Relaxed point defects in Sr4ZnSi3 (Amm2)

Each is one defect in a periodic cell, named by the atoms that it adds and removes. Nearby atoms may have rearranged, and its site needn't be the most stable one. Unless it was free, the lattice is the bulk crystal's, which may come from another functional.

One Sr vacancy (Si18Sr23Zn6, net moment 0.5 μB), relaxed in r2SCAN:
47
Lattice="0 0 -11.6724 8.363 7.073 -5.8362 0 -14.146 23.3448" pbc="T T T"
Si 6.208 2.347 -10.813
Si 4.18 2.371 -9.439
Sr 2.053 0 -8.572
Sr 6.272 4.734 -8.383
Sr 0 -2.432 -5.888
Sr 4.152 2.347 -5.899
Si 2.139 0 -4.994
Si 6.19 0 -4.981
Si 6.192 4.626 -4.982
Zn 0 0 -3.795
Si 4.155 0 -3.598
Zn 0 -4.721 -3.51
Sr 6.2 -2.333 -2.611
Sr 6.2 2.333 -2.611
Sr 2.091 -2.339 -2.546
Sr 4.211 -4.726 -0.063
Sr 0 -4.751 -0.026
Sr 4.119 0 -0.04
Si 2.171 -2.447 0.854
Si 6.208 -2.347 0.859
Zn 0 -2.363 2.192
Si 4.18 -2.371 2.233
Zn 0 -7.073 2.337
Sr 2.163 -4.74 3.225
Sr 6.196 0 3.228
Sr 6.272 -4.734 3.29
Sr 0 -7.073 5.839
Sr 4.244 -7.073 5.796
Sr 4.152 -2.347 5.773
Si 2.155 -9.42 6.695
Si 2.155 -4.726 6.695
Si 6.192 -4.626 6.69
Si 4.183 -9.444 8.069
Si 4.183 -4.702 8.069
Zn 0 -9.425 8.163
Sr 6.31 -7.073 8.936
Sr 2.167 -7.073 9.064
Sr 0 -9.395 11.646
Sr 4.211 -9.42 11.609
Si 2.171 -11.699 12.526
Si 2.173 -7.073 12.528
Si 6.224 -7.073 12.514
Zn 0 -11.783 13.865
Si 4.208 -7.073 13.911
Sr 2.163 -9.406 14.898
Sr 0 -11.714 17.457
Sr 2.091 -11.807 20.798

One Zn vacancy (Si18Sr24Zn5, net moment 2.6 μB), relaxed in r2SCAN:
47
Lattice="0 0 -11.6724 8.363 7.073 -5.8362 0 -14.146 23.3448" pbc="T T T"
Sr 0 0 -11.62
Si 6.231 2.382 -10.835
Si 4.181 2.361 -9.465
Sr 6.154 4.721 -8.483
Sr 2.18 0 -8.447
Sr 4.213 2.357 -5.895
Sr 0 -2.176 -5.752
Si 6.284 0 -4.983
Si 6.227 4.728 -5.013
Si 2.271 0 -4.939
Si 4.28 0 -3.623
Zn 0 -4.651 -3.549
Sr 2.209 -2.352 -2.647
Sr 6.266 -2.389 -2.602
Sr 6.266 2.389 -2.602
Sr 0 -4.682 -0.053
Sr 4.15 -4.716 -0.059
Sr 4.22 0 -0.061
Si 6.231 -2.382 0.838
Si 2.136 -2.345 0.823
Si 4.181 -2.361 2.207
Zn 0 -7.073 2.301
Zn 0 -2.313 2.33
Sr 2.097 -4.684 3.234
Sr 6.154 -4.721 3.189
Sr 6.228 0 3.201
Sr 0 -7.073 5.824
Sr 4.143 -7.073 5.775
Sr 4.213 -2.357 5.778
Si 2.132 -9.455 6.674
Si 2.132 -4.691 6.674
Si 6.227 -4.728 6.659
Si 4.182 -9.434 8.043
Si 4.182 -4.712 8.043
Zn 0 -9.495 8.123
Sr 2.135 -7.073 9.037
Sr 6.183 -7.073 9.062
Sr 0 -9.464 11.62
Sr 4.15 -9.43 11.614
Si 2.136 -11.801 12.496
Si 2.079 -7.073 12.525
Si 6.092 -7.073 12.569
Si 4.083 -7.073 13.885
Zn 0 -11.833 14.002
Sr 2.097 -9.462 14.907
Sr 0 -11.97 17.593
Sr 2.209 -11.794 20.698

One Si vacancy (Si17Sr24Zn6, net moment 3 μB), relaxed in r2SCAN:
47
Lattice="0 0 -11.6724 8.363 7.073 -5.8362 0 -14.146 23.3448" pbc="T T T"
Sr 8.281 4.697 -11.693
Si 6.225 2.36 -10.827
Si 4.178 2.342 -9.452
Sr 2.141 0 -8.598
Sr 6.182 4.667 -8.449
Sr 4.236 2.349 -5.848
Si 6.289 0 -4.969
Si 6.228 4.712 -4.986
Si 4.271 0 -3.59
Zn 0.018 -4.696 -3.518
Sr 2.175 -2.285 -2.623
Sr 6.227 -2.348 -2.626
Sr 6.227 2.348 -2.626
Sr 4.231 0 -0.074
Sr 0.021 -4.711 -0.031
Sr 4.159 -4.716 -0.049
Si 6.225 -2.36 0.846
Si 2.143 -2.347 0.823
Si 4.178 -2.342 2.22
Zn 0.037 -7.073 2.3
Zn 0.004 -2.346 2.301
Sr 2.144 -4.69 3.223
Sr 6.182 -4.667 3.224
Sr 6.245 0 3.215
Sr 0.006 -7.073 5.808
Sr 4.176 -7.073 5.792
Sr 4.236 -2.349 5.825
Si 2.146 -9.497 6.679
Si 6.228 -4.712 6.687
Si 2.146 -4.649 6.679
Si 4.181 -9.431 8.078
Si 4.181 -4.715 8.078
Zn 0.018 -9.45 8.154
Sr 2.157 -7.073 9.042
Sr 6.207 -7.073 9.04
Sr 0.021 -9.435 11.641
Sr 4.159 -9.43 11.623
Sr 8.281 -4.697 11.652
Si 2.143 -11.8 12.495
Si 2.142 -7.073 12.522
Si 6.179 -7.073 12.531
Si 4.165 -7.073 13.921
Zn 0.004 -11.8 13.974
Zn 8.167 -7.073 14.062
Sr 2.144 -9.456 14.896
Sr 8.345 -7.073 17.463
Sr 2.175 -11.861 20.722
